Relaxed structures: In0.6875Ga0.3125As/In0.375Al0.625As0.875Sb0.125 on In0.5Al0.5As(001)

Each layer is strained to the substrate's lattice, and an alloy is one quasirandom cell.

Bulk In0.375Al0.625As0.875Sb0.125, strained in its (001) plane (10 Al, 14 As, 6 In and 2 Sb atoms), relaxed in r2SCAN+rVV10:
32
Lattice="8.3099 0 0 0 8.3099 0 0 0 11.7569" pbc="T T T"
Al 4.174 4.188 0.815
In 8.29 4.195 0.824
In 4.169 8.266 0.811
In 8.293 8.262 0.816
As 2.187 4.17 2.293
As 6.121 4.174 2.303
As 2.078 8.301 2.404
As 6.23 8.3 2.408
Al 2.111 2.111 3.713
Al 6.206 2.109 3.675
Al 2.112 6.205 3.711
Al 6.206 6.208 3.68
As 8.284 2.181 5.017
As 8.289 6.127 4.98
As 4.191 2.08 5.126
As 4.186 6.233 5.09
Al 4.252 4.18 6.48
Al 8.204 4.179 6.465
Al 4.254 8.287 6.481
In 8.231 8.287 6.487
Sb 2.068 4.243 7.943
As 6.23 4.254 7.942
Sb 2.182 8.229 8.067
As 6.127 8.212 8.051
In 6.195 2.109 9.485
Al 6.199 6.2 9.49
In 2.107 2.124 9.676
Al 2.1 6.19 9.683
As 8.265 6.225 10.905
As 4.194 6.115 11.012
As 8.257 2.076 11.085
As 4.206 2.182 11.192

A superlattice of the two layers (15 Al, 46 As, 6 Ga, 27 In and 2 Sb atoms), relaxed in r2SCAN:
96
Lattice="8.3099 0 0 0 8.3099 0 0 0 35.73" pbc="T T T"
In 0.012 4.141 0.648
In 4.142 4.14 0.647
In 0.011 0.017 0.665
Ga 4.144 0.013 0.661
As 6.122 0.025 2.126
As 2.188 0.014 2.158
As 2.078 4.148 2.218
As 6.231 4.135 2.183
In 6.194 6.239 3.699
In 2.119 2.076 3.782
In 6.191 2.077 3.768
In 2.121 6.24 3.756
As 8.287 6.247 5.24
As 8.305 2.07 5.298
As 4.159 2.184 5.421
As 4.185 6.137 5.365
In 8.283 4.183 6.844
In 4.178 8.293 6.841
In 8.28 8.29 6.842
Ga 4.175 4.185 6.863
As 2.177 4.256 8.299
As 6.227 0.003 8.448
As 6.128 4.158 8.388
As 2.075 8.215 8.358
In 2.106 2.086 9.781
Ga 6.189 2.078 9.79
Ga 2.115 6.234 9.773
Ga 6.2 6.236 9.781
As 0.002 6.217 11.086
As 8.205 2.093 11.177
As 4.159 6.318 11.199
As 4.247 1.988 11.289
In 4.181 4.178 12.722
In 8.283 4.182 12.719
Ga 4.182 8.285 12.706
In 8.289 8.284 12.706
As 2.078 4.157 14.244
As 2.188 8.303 14.154
As 6.125 8.279 14.213
As 6.232 4.178 14.309
In 2.121 2.058 15.776
In 6.194 2.055 15.808
In 2.121 6.247 15.79
In 6.193 6.249 15.867
As 0.016 2.043 17.311
As 0.027 6.261 17.346
As 4.142 2.159 17.433
As 4.13 6.145 17.468
In 0.025 0.01 18.934
In 4.136 0.009 18.932
In 0.023 4.14 18.873
Al 4.142 4.139 18.884
As 6.132 4.14 20.333
As 2.19 4.136 20.397
As 6.235 0.012 20.478
As 2.081 0.014 20.552
Al 6.21 6.196 21.713
Al 2.114 2.115 21.848
Al 6.21 2.112 21.763
Al 2.113 6.192 21.793
As 8.28 6.121 23.043
As 8.277 2.18 23.117
As 4.205 2.081 23.224
As 4.2 6.226 23.15
Al 8.2 4.184 24.54
Al 4.261 4.185 24.555
Al 4.262 8.277 24.557
In 8.233 8.276 24.568
Sb 2.071 4.248 26.007
As 6.232 4.257 26.013
Sb 2.188 8.227 26.149
As 6.129 8.208 26.132
In 6.196 2.116 27.553
Al 6.2 6.192 27.559
In 2.108 2.135 27.753
Al 2.102 6.18 27.756
As 8.26 6.205 28.967
As 4.202 6.098 29.075
As 8.251 2.092 29.158
As 4.214 2.198 29.266
In 4.184 8.259 30.6
In 8.278 8.253 30.607
Al 4.185 4.196 30.667
In 8.274 4.201 30.679
As 2.187 4.184 32.128
As 2.079 8.286 32.147
As 6.114 4.186 32.196
As 6.228 8.285 32.212
Al 2.108 2.07 33.461
Al 6.2 2.07 33.508
Al 2.108 6.244 33.517
Al 6.2 6.245 33.565
As 0.013 2.083 34.772
As 0.012 6.23 34.82
As 4.139 1.977 34.884
As 4.141 6.333 34.931
